Relaxed structures from a DFT study of the aqueous cleavage of the Si-H bond of SiH(SiH3)2-H (a cluster model of silicon) by OH⁻; 3 further explicit waters

They can include metastable forms and fragments. Learned potentials proposed many of the starting structures.

The reactants' complex (15 H, 4 O and 3 Si atoms, charge -1, singlet), relaxed in B3LYP-D4 in a continuum of water:
22
pbc="F F F"
Si -0.649 1.44 2.344
Si 1.331 0.361 1.693
Si 0.999 -1.961 1.598
H 1.797 0.875 0.378
O -0.953 -0.052 -1.456
O -2.507 -0.682 -3.45
O 1.356 -1.098 -2.053
O -0.361 2.478 -1.281
H -0.517 2.918 2.26
H -1.788 1.011 1.493
H -0.96 1.079 3.754
H 2.393 0.655 2.696
H 0.765 -2.476 2.974
H -0.19 -2.291 0.772
H 2.184 -2.66 1.035
H -1.293 -0.398 -0.619
H -1.904 -0.459 -2.659
H -2.127 -1.485 -3.834
H 0.459 -0.695 -1.787
H 2.014 -0.549 -1.603
H -0.593 1.487 -1.32
H 0.543 2.503 -0.937

The products' complex (15 H, 4 O and 3 Si atoms, charge -1, singlet), relaxed in B3LYP-D4 in a continuum of water:
22
pbc="F F F"
Si 1.242 -0.439 -2.22
Si 1.037 0.685 -0.152
Si -0.287 2.597 -0.569
H -2.982 -1 -0.821
O 0.438 -0.253 1.021
O -0.405 -2.662 0.289
O -1.954 0.406 1.96
O 1.898 -0.866 3.137
H 2.096 -1.658 -2.13
H -0.083 -0.868 -2.75
H 1.855 0.453 -3.248
H 2.412 1.202 0.164
H -0.468 3.446 0.643
H 0.337 3.455 -1.619
H -1.646 2.229 -1.055
H -0.085 -1.754 0.568
H -2.388 -0.576 -1.041
H -1.214 -2.482 -0.212
H -2.556 0.186 1.234
H -1.049 0.155 1.611
H 2.442 -1.62 2.87
H 1.359 -0.638 2.321

An intermediate (15 H, 4 O and 3 Si atoms, charge -1, singlet), relaxed in B3LYP-D4 in a continuum of water:
22
pbc="F F F"
Si 2.066 -1.896 0.665
Si 0.914 0.145 0.829
Si -0.3 0.534 2.802
H 1.049 1.2 -0.224
O -2.333 1.55 -0.614
O -0.6 -0.44 -0.179
O -1.595 1.43 -3.337
O -0.004 -0.828 -2.756
H 1.316 -3.071 0.124
H 3.276 -1.751 -0.201
H 2.575 -2.303 2.009
H 2.188 0.7 1.607
H -1.705 0.025 2.86
H -0.388 2 3.086
H 0.414 -0.064 3.97
H -1.969 2.325 -0.16
H -1.045 -1.213 0.201
H -1.699 0.806 -0.401
H -1 0.653 -3.247
H -1.905 1.577 -2.416
H 0.945 -0.651 -2.839
H -0.2 -0.726 -1.78

An intermediate (15 H, 4 O and 3 Si atoms, charge -1, singlet), relaxed in B3LYP-D4 in a continuum of water:
22
pbc="F F F"
Si -1.873 1.977 -1.652
Si -0.337 0.234 -2.05
Si -1.004 -1.635 -0.777
H 1.948 0.8 0.471
O 1.226 0.693 -1.77
O 2.442 -1.552 1.166
O 0.119 1.297 2.096
O 0.523 -1.264 3.215
H -3.25 1.552 -2.029
H -1.539 3.206 -2.424
H -1.889 2.339 -0.207
H -0.432 -0.139 -3.49
H -2.25 -2.208 -1.359
H 0.038 -2.699 -0.773
H -1.29 -1.265 0.633
H 1.541 0.745 -0.777
H 2.173 -2.128 0.434
H 2.257 -0.619 0.837
H 0.836 1.126 1.411
H -0.692 1.415 1.577
H 0.255 -0.367 2.919
H 1.199 -1.509 2.545
